Relaxed structures from a DFT study of a free-standing (0001) film of 2 cation layers cut from wurtzite (P63mc) AlN; 2×2 cell, with 3 × (F⁻ added on the positive face and H⁺ added on the negative face) per 33 Å² cell

They can include metastable forms, forms that only their symmetry keeps from distorting, and reference structures, such as a clean host or a free molecule. Many lattices were held, and may come from another functional. Learned potentials proposed many of the starting structures, and made any amorphous part.

A film (8 Al, 3 F, 3 H and 8 N atoms), relaxed in r2SCAN+rVV10:
22
Lattice="6.2034 0 0 3.1017 5.3723 0 0 0 19.9" pbc="T T F"
H 6.178 3.76 6.987
H 1.687 0.854 7.056
H 3.098 3.447 7.113
N 6.178 3.618 7.999
N 1.54 0.882 8.067
N 4.611 0.884 8.124
N 3.075 3.532 8.132
Al 6.128 1.79 8.512
Al 4.62 4.463 8.685
Al 7.742 4.524 8.653
Al 3.128 1.719 8.751
N 6.228 1.916 10.357
N 4.612 4.471 10.541
N 7.788 4.451 10.544
N 3.083 1.691 10.696
Al 4.808 0.876 11.032
Al 1.386 0.882 11.132
Al 6.208 3.625 11.115
Al 3.089 3.538 11.276
F 6.208 0.546 12.347
F 6.172 3.558 12.772
F 3.099 3.284 12.913

A film (8 Al, 3 F, 3 H and 8 N atoms), relaxed in r2SCAN+rVV10:
22
Lattice="6.2034 0 0 3.1017 5.3723 0 0 0 19.8" pbc="T T F"
H 3.24 3.758 7.008
H 1.498 0.845 7.054
H 6.144 3.542 7.076
N 3.159 3.657 8.022
N 1.551 0.918 8.073
N 4.632 0.906 8.052
N 6.216 3.568 8.097
Al 3.155 1.833 8.548
Al 6.128 1.734 8.648
Al 7.775 4.548 8.581
Al 4.71 4.518 8.741
N 3.08 1.969 10.41
N 6.14 1.689 10.548
N 7.791 4.456 10.468
N 4.801 4.538 10.615
Al 4.483 0.864 10.957
Al 6.357 3.474 11.137
Al 3.169 3.698 11.147
Al 1.671 1.039 11.26
F 3.326 0.49 12.374
F 7.377 2.512 12.441
F 3.338 4.016 12.792

A film (8 Al, 3 F, 3 H and 8 N atoms), relaxed in r2SCAN+rVV10:
22
Lattice="6.2034 0 0 3.1017 5.3723 0 0 0 19.8" pbc="T T F"
H 1.544 0.873 6.996
H 3.114 3.592 6.996
H 6.192 3.584 7.024
N 1.551 0.891 8.018
N 4.655 0.889 8.035
N 3.101 3.576 8.018
N 6.204 3.577 8.047
Al 6.147 1.74 8.59
Al 3.161 1.752 8.603
Al 4.64 4.479 8.626
Al 7.766 4.544 8.591
N 3.086 1.795 10.467
N 6.219 1.79 10.494
N 4.656 4.471 10.492
N 7.759 4.456 10.495
Al 6.213 3.571 10.896
Al 4.636 0.9 11.11
Al 1.57 0.909 11.166
Al 3.097 3.551 11.166
F 1.57 0.863 12.804
F 4.652 0.885 12.752
F 3.143 3.57 12.804
